Relaxed structures from a DFT study of these cases:
- an O vacancy with added NH near the interface of amorphous Al2O3 on amorphous InGaZnO4
- an O vacancy near the interface of amorphous Al2O3 on amorphous InGaZnO4

They can include metastable forms and reference structures, such as a clean host or a free molecule. Learned potentials proposed many of the starting structures, and made any amorphous part.

A periodic cell (Al52Ga20HIn20NO157Zn20), relaxed in r2SCAN:
271
Lattice="11 0 0 0 11 0 0 0 25.6374" pbc="T T T"
O 0.303 9.972 0.247
O 7.589 9.446 0.26
In 2.311 3.863 0.494
Zn 6.904 0.22 0.638
Ga 7.918 3.73 0.624
Zn 3.606 0.541 0.709
N 5.671 7.045 0.668
O 6.063 3.162 1.105
O 8.883 5.27 1.088
O 3.581 5.38 1.103
In 9.432 9.132 1.149
In 10.884 6.169 1.189
In 3.543 7.56 1.173
O 1.359 7.751 1.151
O 3.11 2.236 1.604
Zn 10.747 2.952 1.616
H 6.001 6.838 1.617
O 3.326 9.809 1.578
O 0.337 1.056 1.726
O 8.889 2.616 1.742
Zn 1.461 9.668 1.857
O 5.643 0.323 2.158
O 0.795 4.464 2.203
Ga 5.831 2.094 2.551
O 9.674 7.515 2.594
O 8.834 10.556 2.629
Zn 8.398 5.798 2.943
Ga 10.414 0.355 3.144
O 6.478 5.843 3.163
O 4.349 7.783 3.154
Ga 2.913 2.056 3.411
In 4.371 9.932 3.443
O 0.429 9.749 3.521
Zn 8.812 2.862 3.675
O 1.147 6.742 3.714
O 4.652 2.742 3.846
O 7.119 1.978 3.88
Ga 1.369 4.886 3.95
Zn 5.101 4.774 3.962
Ga 10.803 7.966 4.021
O 2.964 0.373 4.104
O 1.693 3.009 4.344
O 9.294 4.589 4.286
Zn 2.964 7.144 4.361
In 7.617 10.95 4.442
O 10.085 1.497 4.534
O 3.256 5.193 4.523
In 6.137 7.453 4.473
O 6.132 9.527 4.467
Zn 1.679 10.195 5.007
O 3.036 8.863 5.217
O 8.01 7.062 5.285
Ga 5.773 2.406 5.502
Zn 0.126 2.876 5.631
O 6.206 4.211 5.583
O 0.853 4.857 5.847
O 10.802 8.119 5.827
O 8.954 10.151 5.823
In 8.286 5.088 6.01
O 6.741 0.984 6.141
O 5.076 6.828 6.195
In 2.816 3.989 6.285
O 4.153 2.27 6.53
Zn 0.37 6.467 6.744
In 8.825 8.273 6.816
O 0.996 10.718 6.762
In 9.954 0.507 7.006
In 3.937 8.297 7.024
Zn 2.773 0.878 7.081
O 1.502 2.504 7.146
O 9.74 2.616 7.11
Zn 5.647 5.351 7.394
O 4.246 10.386 7.406
O 9.542 6.249 7.476
O 1.857 7.57 7.639
O 7.457 4.482 7.844
Ga 0.905 9.168 7.803
In 6.401 10.851 7.829
O 7.061 8.839 7.907
O 3.964 4.473 7.984
O 8.411 0.416 8.483
In 8.043 2.588 8.536
Ga 4.355 2.703 8.503
O 10.2 8.943 8.503
O 6.028 1.921 8.672
In 0.257 3.093 8.75
O 3.285 1.183 9.095
Zn 8.598 5.533 9.062
O 4.224 8.318 9.149
O 10.882 1.048 9.288
O 5.902 6.078 9.299
O 1.962 9.72 9.323
Ga 3.871 10.211 9.296
Zn 2.254 7.589 9.625
O 9.476 3.838 9.665
In 6.318 8.109 9.695
Zn 1.575 0.514 9.958
O 1.666 3.902 10.015
O 5.621 10.468 10.008
Ga 10 7.949 10.086
O 8.332 7.087 10.239
O 4.506 3.388 10.38
Ga 4.677 5.253 10.355
O 0.481 6.953 10.427
In 9.334 0.23 10.453
Zn 5.962 1.48 10.6
O 7.906 1.77 10.698
O 3.175 6.355 10.791
Ga 2.842 2.971 11.171
O 9.742 9.377 11.283
O 2.09 1.358 11.587
In 1.214 5.33 11.612
In 9.164 3.066 11.694
O 3.403 9.322 11.798
O 5.407 5.891 12.038
Zn 7.488 6.35 11.973
Ga 4.216 7.479 11.973
O 5.919 8.421 11.973
Zn 5.08 10.317 12.205
O 5.128 1.241 12.296
O 10.98 3.662 12.289
O 10.069 1.014 12.463
O 8.098 4.639 12.461
O 2.805 4.152 12.562
Ga 0.875 1.226 12.93
Ga 9.802 8.911 13.071
O 8.304 7.757 13.246
Ga 2.293 9.111 13.277
Zn 4.337 4.833 13.417
O 0.543 8.266 13.401
O 3.233 7.342 13.498
O 0.592 5.6 13.648
Ga 5.93 2.004 13.71
O 7.793 2.181 13.772
Ga 6.685 8.447 13.783
O 1.485 10.734 13.839
O 5.867 3.813 14.041
O 6.274 10.203 14.046
Al 0.059 3.982 14.083
Al 7.727 4.064 14.081
O 0.807 2.37 14.329
O 9.505 9.979 14.533
Al 0.647 6.984 14.636
In 9.309 1.091 14.763
O 9.416 3.804 14.844
O 7.445 5.572 15.061
O 3.071 9.228 15.086
O 5.716 7.597 15.215
O 4.104 5.677 15.319
Al 3.623 7.501 15.304
O 5.335 1.436 15.403
O 10.195 7.253 15.585
Al 1.888 10.431 15.583
O 1.961 6.763 15.747
Al 6.198 10.913 15.663
O 3.045 3.359 15.777
Al 5.799 5.683 15.821
O 0.663 4.23 16.005
Al 2.44 5.021 16.04
Al 8.642 6.491 16.033
Al 9.799 8.997 16.004
Al 1.37 2.478 16.057
O 7.847 0.285 16.218
O 2.212 0.963 16.288
O 8.168 8.253 16.32
Al 4.575 2.746 16.398
O 0.426 9.678 16.358
O 10.497 1.857 16.486
Al 9.791 3.559 16.664
O 5.71 4.098 16.787
O 5.518 9.738 16.779
Al 6.497 8.206 16.914
O 8.056 2.805 17.212
O 8.936 5.148 17.185
O 3.949 7.652 17.257
O 6.646 6.379 17.362
Al 7.271 4.328 17.593
O 2.705 10.148 17.713
Al 7.897 1.146 17.763
O 2.503 5.182 17.813
Al 4.166 9.298 17.818
O 4.251 1.909 17.906
O 1.517 2.564 18.034
Al 2.598 1.024 18.126
Al 0.956 9.574 18.069
Al 2.704 6.857 18.276
O 10.308 3.508 18.494
O 1.347 7.929 18.519
O 6.473 0.525 18.62
Al 1.17 4.283 18.649
O 10.181 9.093 18.593
Al 10.874 1.786 18.655
O 6.754 8.491 18.687
O 0.85 0.199 18.831
O 9.306 0.827 18.775
O 0.134 5.725 18.927
Al 7.209 6.784 19.13
Al 9.465 5.033 19.219
O 7.472 4.704 19.309
O 8.943 6.81 19.336
Al 10.697 7.431 19.287
Al 5.084 1.49 19.431
O 4.543 9.32 19.604
Al 9.48 10.312 19.673
Al 6.38 9.946 19.76
O 3.286 0.875 19.884
O 3.451 6.732 19.88
O 1.95 4.202 20.309
O 5.932 6.361 20.297
O 5.934 2.768 20.416
O 0.469 1.926 20.458
O 7.98 10.172 20.501
Al 1 0.193 20.716
Al 6.126 4.586 20.695
Al 4.834 7.746 20.679
O 5.517 0.309 20.829
O 2.078 9.71 20.858
Al 3.748 10.459 20.919
O 9.774 4.677 20.966
Al 2.958 5.484 21.014
O 0.101 7.467 21.012
O 10.454 10.393 21.093
O 6.216 8.719 21.41
Al 1.364 2.994 21.483
O 4.397 4.616 21.628
Al 6.532 1.558 21.785
Al 0.08 5.765 21.847
Al 1.657 8.148 21.791
O 3.669 8.126 22.023
O 8.213 2.167 22.131
O 1.859 6.29 22.121
Al 7.587 9.571 22.118
Al 8.781 3.927 22.205
O 7.214 4.808 22.153
O 1.049 0.46 22.524
O 2.759 2.45 22.524
O 0.591 4.042 22.621
O 3.85 10.858 22.745
Al 4.177 3.412 22.907
Al 10.625 10.255 22.879
O 6.899 0.017 22.958
O 9.07 9.094 22.982
O 5.599 2.389 23.074
O 9.978 6.002 23.211
Al 2.504 0.848 23.317
O 0.757 8.849 23.296
Al 6.728 5.718 23.572
Al 4.141 7.816 23.669
Al 5.318 10.712 23.726
Al 8.761 1.743 23.833
O 5.05 6.278 23.8
Al 9.347 7.503 23.781
O 9.303 3.492 23.908
O 7.608 7.159 24.099
O 10.037 0.543 24.159
Al 10.953 4.105 24.241
O 5.383 9.013 24.236
O 4.168 3.652 24.703
O 2.818 8.009 24.768
Al 5.804 2.565 24.924
O 6.685 4.465 24.85
O 2.159 0.675 24.992
Al 1.042 8.405 25.048
O 5.166 0.795 25.127
O 7.543 1.859 25.116
O 0.881 5.224 25.22
Al 6.609 8.165 25.221
O 0.464 2.692 25.33
O 10.221 7.737 25.308
Al 0.437 0.814 25.508
Ga 5.045 5.314 25.618

A periodic cell (Al52Ga20HIn20NO157Zn20, charge +2), relaxed in r2SCAN:
271
Lattice="11 0 0 0 11 0 0 0 25.6374" pbc="T T T"
N 5.42 6.903 0.057
Ga 8.315 3.725 0.282
O 0.265 9.914 0.264
O 7.527 9.401 0.364
In 2.485 3.843 0.494
Zn 6.878 0.222 0.608
Zn 3.632 0.437 0.697
Ga 5.48 5.05 0.876
O 8.904 5.34 1.044
O 5.848 3.168 1.142
In 10.905 6.098 1.107
In 3.467 7.429 1.082
O 1.337 7.681 1.105
In 9.42 9.075 1.139
O 3.699 5.294 1.425
O 3.107 2.14 1.611
O 9.051 2.638 1.573
O 3.37 9.619 1.594
O 0.429 0.956 1.743
Zn 10.946 2.851 1.675
Zn 1.488 9.627 1.836
O 5.557 0.288 2.08
O 0.85 4.452 2.186
Ga 5.741 2.036 2.547
O 6.277 5.614 2.611
O 9.723 7.478 2.557
O 8.867 10.504 2.626
H 5.77 6.492 2.676
Zn 8.442 5.87 2.914
Ga 10.454 0.281 3.137
O 4.735 7.628 3.103
Ga 2.871 1.977 3.411
In 4.433 9.903 3.401
Zn 8.796 2.861 3.474
O 0.486 9.693 3.515
O 1.268 6.722 3.677
O 7.116 1.964 3.771
O 4.61 2.667 3.88
Ga 1.381 4.849 3.944
Zn 5.025 4.69 3.978
Ga 10.888 7.908 3.953
O 2.965 0.288 4.061
O 9.201 4.572 4.179
Zn 3.121 7.058 4.244
O 1.654 2.948 4.327
O 10.005 1.493 4.425
In 7.767 0.062 4.485
O 3.245 5.132 4.557
O 6.156 9.731 4.55
In 6.128 7.724 4.839
O 7.976 6.954 5.033
Zn 1.753 10.09 5.01
O 3.191 8.78 5.075
Ga 5.756 2.4 5.506
O 6.217 4.219 5.452
Zn 0.092 2.754 5.614
O 10.768 8.013 5.746
O 0.804 4.792 5.814
O 9.012 10.14 5.859
In 8.264 5 5.952
O 6.853 1.095 6.176
O 5.003 6.76 6.245
In 2.768 3.92 6.309
O 4.16 2.232 6.539
Zn 0.339 6.408 6.708
In 8.854 8.22 6.741
O 1.042 10.623 6.744
In 3.83 8.246 7.043
Zn 2.781 0.83 7.098
O 1.478 2.429 7.144
O 9.737 2.526 7.112
In 9.998 0.406 7.172
O 9.451 6.209 7.377
O 4.215 10.326 7.374
Zn 5.626 5.31 7.45
O 1.824 7.531 7.613
O 6.988 8.729 7.687
O 7.411 4.416 7.776
In 6.397 10.804 7.75
Ga 0.911 9.139 7.865
O 3.946 4.429 7.96
O 8.374 0.325 8.532
In 8.018 2.527 8.513
Ga 4.354 2.673 8.536
O 10.183 8.896 8.466
O 6.01 1.864 8.681
In 0.232 3.059 8.757
Zn 8.527 5.51 9.021
O 3.305 1.116 9.102
O 4.205 8.268 9.135
O 10.883 0.975 9.259
O 5.918 6.051 9.311
Ga 3.892 10.166 9.303
O 1.962 9.676 9.351
O 9.436 3.83 9.623
Zn 2.242 7.551 9.647
In 6.326 8.116 9.62
O 5.706 10.36 9.88
Zn 1.589 0.483 9.98
O 1.638 3.898 9.999
Ga 9.982 7.945 10.096
O 8.305 7.1 10.181
O 4.483 3.392 10.373
Ga 4.691 5.248 10.403
O 0.459 6.928 10.389
In 9.323 0.228 10.508
Zn 5.999 1.347 10.58
O 7.908 1.779 10.681
O 3.179 6.348 10.809
Ga 2.824 2.993 11.172
O 9.75 9.363 11.291
O 2.075 1.381 11.574
In 1.192 5.333 11.621
In 9.132 3.093 11.695
O 3.423 9.348 11.778
Zn 7.479 6.393 11.974
Ga 4.235 7.488 11.981
O 5.93 8.425 11.995
O 5.407 5.895 12.058
O 5.165 1.207 12.272
O 10.961 3.667 12.291
O 10.067 1.017 12.433
Zn 5.06 10.296 12.352
O 8.103 4.686 12.463
O 2.789 4.165 12.565
Ga 0.862 1.251 12.921
Ga 9.81 8.938 13.103
O 8.318 7.777 13.253
Ga 2.296 9.126 13.263
Zn 4.318 4.838 13.445
O 0.551 8.287 13.396
O 3.233 7.376 13.494
O 0.562 5.625 13.643
Ga 5.949 2.018 13.682
O 7.815 2.209 13.743
Ga 6.701 8.452 13.81
O 1.503 10.761 13.807
O 5.868 3.82 14.018
Al 0.038 4.006 14.092
Al 7.718 4.103 14.083
O 6.276 10.211 14.066
O 0.747 2.366 14.34
Al 0.641 7.009 14.639
O 9.515 10.01 14.565
In 9.316 1.124 14.782
O 9.398 3.836 14.862
O 7.435 5.61 15.067
O 3.094 9.269 15.072
O 5.711 7.63 15.235
O 4.103 5.711 15.319
Al 3.62 7.537 15.307
O 5.331 1.465 15.377
Al 1.905 10.475 15.547
O 10.201 7.29 15.602
O 1.961 6.796 15.744
Al 6.195 10.95 15.673
O 3.041 3.394 15.759
Al 5.793 5.734 15.837
O 0.663 4.26 15.99
Al 2.437 5.054 16.046
Al 8.646 6.528 16.029
Al 1.368 2.512 16.055
Al 9.814 9.032 16.06
O 7.838 0.341 16.222
O 2.219 0.999 16.276
O 8.162 8.284 16.325
O 0.468 9.706 16.332
Al 4.581 2.786 16.373
O 10.495 1.894 16.521
Al 9.783 3.599 16.677
O 5.71 4.138 16.775
O 5.528 9.78 16.798
Al 6.498 8.242 16.929
O 8.051 2.864 17.243
O 8.932 5.194 17.2
O 3.942 7.689 17.275
O 6.629 6.415 17.384
Al 7.252 4.385 17.611
O 2.731 10.204 17.731
Al 7.893 1.201 17.766
O 2.501 5.214 17.822
Al 4.175 9.334 17.83
O 4.267 1.967 17.896
O 1.53 2.598 18.034
Al 0.989 9.615 18.037
Al 2.621 1.074 18.11
Al 2.706 6.887 18.296
O 10.327 3.555 18.492
O 1.358 7.979 18.54
O 10.168 9.126 18.499
O 6.468 0.594 18.634
Al 10.873 1.815 18.622
Al 1.177 4.31 18.669
O 6.729 8.531 18.71
O 0.844 0.216 18.826
O 9.301 0.865 18.769
O 0.152 5.767 18.953
Al 7.208 6.825 19.141
Al 9.463 5.082 19.191
O 7.455 4.784 19.331
O 8.948 6.868 19.308
Al 10.693 7.476 19.254
Al 5.091 1.578 19.436
O 4.546 9.387 19.63
Al 9.49 10.334 19.621
Al 6.378 10.023 19.751
O 3.308 0.95 19.877
O 3.453 6.759 19.907
O 0.463 1.937 20.436
O 5.924 2.882 20.443
O 1.959 4.227 20.351
O 5.956 6.439 20.364
O 7.993 10.191 20.464
Al 0.984 0.211 20.701
Al 4.835 7.807 20.697
Al 6.172 4.682 20.767
O 5.56 0.415 20.859
O 9.742 4.736 20.924
O 2.102 9.75 20.881
Al 3.755 10.546 20.896
O 0.065 7.528 20.996
Al 2.951 5.528 21.066
O 10.448 10.387 21.064
Al 1.325 2.999 21.476
O 6.177 8.829 21.467
Al 6.594 1.72 21.762
O 4.4 4.737 21.793
Al 0.019 5.807 21.767
Al 1.627 8.171 21.771
O 1.768 6.288 22.128
O 3.652 8.069 22.055
Al 7.604 9.645 22.085
O 8.252 2.381 22.218
O 7.186 4.898 22.294
Al 8.887 4.192 22.374
O 1.014 0.481 22.525
O 2.705 2.471 22.547
O 0.405 3.96 22.606
O 3.854 10.898 22.717
Al 4.138 3.409 22.943
Al 10.604 10.268 22.851
O 7.041 0.153 22.96
O 9.046 9.111 22.975
O 5.586 2.394 23.09
O 9.785 5.946 23.083
Al 2.479 0.839 23.319
O 0.72 8.858 23.27
Al 5.377 10.897 23.628
Al 9.316 7.497 23.716
Al 4.106 8.072 23.706
Al 8.68 1.68 23.823
Al 6.672 5.726 23.751
O 7.6 7.186 24.115
O 10.009 0.532 24.169
O 9.311 3.517 24.193
O 5.07 6.554 24.194
O 5.412 9.199 24.195
Al 0.095 3.908 24.302
O 4.117 3.58 24.715
O 2.768 8.126 24.767
O 2.177 0.499 24.986
Al 5.743 2.604 24.967
O 6.712 4.47 24.997
Al 0.989 8.416 25.012
O 5.167 0.823 25.12
Al 6.595 8.255 25.114
O 7.501 1.884 25.152
O 0.984 5.127 25.187
O 10.221 7.687 25.233
O 0.612 2.569 25.345
Al 0.464 0.732 25.511

A periodic cell (Al52Ga20HIn20NO157Zn20, charge +1, net moment 1 μB), relaxed in r2SCAN:
271
Lattice="11 0 0 0 11 0 0 0 25.6374" pbc="T T T"
Ga 5.039 5.189 0.035
O 7.573 9.436 0.299
O 0.31 9.981 0.251
In 2.286 3.848 0.502
Zn 6.9 0.222 0.628
Ga 7.929 3.771 0.61
N 5.614 7.015 0.584
Zn 3.614 0.528 0.704
O 6.04 3.21 1.099
O 8.849 5.325 1.13
In 9.44 9.154 1.139
O 3.583 5.343 1.162
In 10.879 6.178 1.171
In 3.519 7.535 1.156
O 1.357 7.755 1.155
O 3.112 2.23 1.599
Zn 10.741 2.952 1.604
O 3.341 9.777 1.577
O 0.345 1.068 1.716
O 8.88 2.639 1.709
Zn 1.473 9.682 1.85
O 5.61 0.347 2.123
O 0.766 4.472 2.211
H 6.107 6.184 2.23
Ga 5.806 2.111 2.531
O 9.693 7.546 2.595
O 8.847 10.565 2.626
Zn 8.514 5.882 3.014
Ga 10.429 0.362 3.134
O 6.447 5.817 3.076
O 4.437 7.745 3.129
Ga 2.896 2.055 3.403
In 4.393 9.943 3.421
O 0.455 9.767 3.522
Zn 8.796 2.865 3.639
O 1.157 6.745 3.708
O 4.635 2.748 3.838
O 7.099 1.985 3.855
Zn 5.019 4.75 4.024
Ga 1.331 4.881 3.962
Ga 10.836 7.992 4.009
O 2.974 0.371 4.082
O 1.681 3.004 4.345
O 9.275 4.582 4.281
Zn 2.975 7.146 4.317
O 6.158 9.572 4.449
O 10.056 1.514 4.497
O 3.217 5.204 4.543
In 6.121 7.515 4.528
In 7.664 10.99 4.457
Zn 1.713 10.202 5.011
O 8.008 7.009 5.166
O 3.083 8.861 5.163
Ga 5.771 2.41 5.492
O 6.221 4.229 5.515
Zn 0.111 2.821 5.635
O 0.813 4.838 5.849
O 10.779 8.097 5.81
O 8.968 10.156 5.84
In 8.29 5.051 6.022
O 6.762 1.012 6.147
O 5.069 6.812 6.186
In 2.779 3.974 6.301
O 4.154 2.275 6.518
Zn 0.348 6.458 6.739
In 8.812 8.256 6.776
O 1.01 10.695 6.757
In 3.916 8.288 7.015
In 9.966 0.462 7.096
Zn 2.78 0.872 7.09
O 1.486 2.48 7.148
O 9.725 2.583 7.117
Zn 5.636 5.358 7.419
O 9.491 6.248 7.446
O 4.233 10.375 7.39
O 1.853 7.559 7.613
O 7.424 4.457 7.828
O 7.027 8.8 7.834
Ga 0.908 9.157 7.813
In 6.393 10.835 7.809
O 3.957 4.47 7.963
O 8.385 0.382 8.514
In 8.028 2.567 8.542
Ga 4.354 2.705 8.508
O 10.193 8.931 8.478
O 6.016 1.905 8.67
In 0.239 3.084 8.758
O 3.289 1.17 9.091
Zn 8.555 5.529 9.061
O 4.217 8.302 9.127
O 10.872 1.019 9.266
O 5.907 6.076 9.307
O 1.961 9.708 9.323
Ga 3.872 10.195 9.294
Zn 2.254 7.572 9.617
O 9.454 3.842 9.651
In 6.318 8.123 9.68
Zn 1.574 0.505 9.957
O 1.657 3.903 10.001
O 5.641 10.433 9.964
Ga 9.995 7.952 10.078
O 8.321 7.1 10.22
O 4.496 3.394 10.368
Ga 4.686 5.255 10.381
O 0.474 6.942 10.393
In 9.325 0.235 10.484
Zn 5.964 1.44 10.592
O 7.898 1.781 10.695
O 3.177 6.358 10.793
Ga 2.834 2.977 11.165
O 9.748 9.373 11.278
O 2.078 1.365 11.574
In 1.207 5.335 11.608
In 9.149 3.077 11.701
O 3.407 9.332 11.788
O 5.405 5.896 12.049
Zn 7.486 6.369 11.977
Ga 4.219 7.484 11.977
O 5.92 8.425 11.974
O 5.132 1.232 12.286
O 10.972 3.668 12.281
Zn 5.07 10.312 12.254
O 10.067 1.02 12.442
O 8.093 4.657 12.46
O 2.802 4.16 12.551
Ga 0.87 1.232 12.925
Ga 9.804 8.918 13.073
O 8.304 7.768 13.242
Ga 2.292 9.117 13.271
Zn 4.327 4.834 13.43
O 0.544 8.271 13.391
O 3.229 7.354 13.495
O 0.588 5.606 13.64
Ga 5.933 2.008 13.7
O 7.798 2.19 13.755
Ga 6.687 8.45 13.792
O 1.484 10.741 13.829
O 5.864 3.814 14.031
O 6.266 10.207 14.049
Al 0.051 3.991 14.08
Al 7.719 4.078 14.081
O 0.79 2.372 14.325
O 9.505 9.994 14.529
Al 0.644 6.991 14.63
In 9.305 1.106 14.774
O 9.408 3.814 14.843
O 7.438 5.584 15.062
O 3.071 9.24 15.08
O 5.713 7.608 15.219
O 4.101 5.688 15.318
Al 3.618 7.512 15.305
O 5.331 1.446 15.393
O 10.191 7.264 15.576
Al 1.885 10.441 15.576
O 1.956 6.773 15.743
Al 6.191 10.924 15.666
O 3.04 3.37 15.769
Al 5.794 5.699 15.828
O 0.658 4.239 15.996
Al 2.434 5.031 16.039
Al 8.642 6.502 16.029
Al 9.797 9.008 16
Al 1.366 2.488 16.052
O 7.841 0.299 16.217
O 2.208 0.973 16.282
O 8.165 8.264 16.315
Al 4.573 2.758 16.391
O 0.426 9.686 16.352
O 10.494 1.87 16.491
Al 9.79 3.574 16.665
O 5.708 4.11 16.784
O 5.516 9.75 16.784
Al 6.497 8.219 16.916
O 8.056 2.821 17.211
O 8.937 5.163 17.187
O 3.943 7.662 17.257
O 6.644 6.39 17.367
Al 7.269 4.343 17.593
O 2.703 10.16 17.714
Al 7.895 1.162 17.762
O 2.497 5.192 17.811
Al 4.162 9.307 17.818
O 4.249 1.92 17.9
O 1.516 2.574 18.031
Al 2.597 1.035 18.119
Al 0.954 9.583 18.064
Al 2.701 6.866 18.278
O 10.31 3.522 18.496
O 1.345 7.939 18.526
O 6.471 0.544 18.622
Al 10.872 1.796 18.649
O 10.178 9.101 18.588
Al 1.175 4.288 18.658
O 6.754 8.504 18.69
O 0.846 0.205 18.831
O 9.303 0.841 18.774
O 0.143 5.731 18.962
Al 7.211 6.798 19.13
Al 9.466 5.043 19.222
O 7.471 4.713 19.312
O 8.945 6.82 19.336
Al 10.695 7.443 19.292
Al 5.08 1.509 19.426
O 4.543 9.332 19.607
Al 9.481 10.324 19.665
Al 6.38 9.964 19.752
O 3.283 0.891 19.881
O 3.455 6.742 19.88
O 1.975 4.2 20.312
O 5.938 6.376 20.304
O 5.923 2.788 20.423
O 0.471 1.934 20.456
O 7.98 10.185 20.495
Al 1 0.201 20.712
Al 6.134 4.605 20.698
Al 4.835 7.759 20.68
O 5.517 0.326 20.828
O 2.083 9.716 20.866
Al 3.748 10.476 20.909
O 9.76 4.693 20.975
Al 2.962 5.497 21.017
O 0.085 7.485 21.024
O 10.452 10.402 21.091
O 6.213 8.734 21.42
Al 1.372 2.996 21.479
O 4.407 4.655 21.666
Al 6.537 1.571 21.774
Al 0.076 5.771 21.834
Al 1.652 8.153 21.79
O 3.675 8.105 22.038
O 8.215 2.18 22.137
O 1.848 6.296 22.114
Al 7.592 9.583 22.108
Al 8.776 3.934 22.212
O 7.211 4.823 22.168
O 1.046 0.469 22.526
O 2.764 2.455 22.53
O 0.587 4.043 22.612
O 3.849 10.859 22.738
Al 4.181 3.414 22.902
Al 10.624 10.265 22.872
O 6.911 0.03 22.954
O 9.069 9.103 22.985
O 5.603 2.393 23.073
O 10.003 5.995 23.235
Al 2.505 0.849 23.314
O 0.75 8.856 23.299
Al 6.737 5.727 23.592
Al 4.141 7.84 23.686
Al 5.324 10.725 23.704
Al 8.757 1.748 23.837
Al 9.367 7.511 23.77
O 9.293 3.503 23.927
O 5.067 6.307 23.899
O 7.628 7.163 24.107
O 10.036 0.549 24.166
Al 10.948 4.135 24.225
O 5.392 9.033 24.235
O 4.176 3.649 24.708
O 2.809 8.024 24.772
Al 5.815 2.543 24.91
O 6.706 4.462 24.851
O 2.165 0.677 24.993
Al 1.038 8.42 25.044
O 5.163 0.795 25.115
O 7.536 1.849 25.122
O 0.892 5.231 25.224
Al 6.622 8.178 25.201
O 0.467 2.707 25.321
O 10.223 7.748 25.31
Al 0.44 0.825 25.495
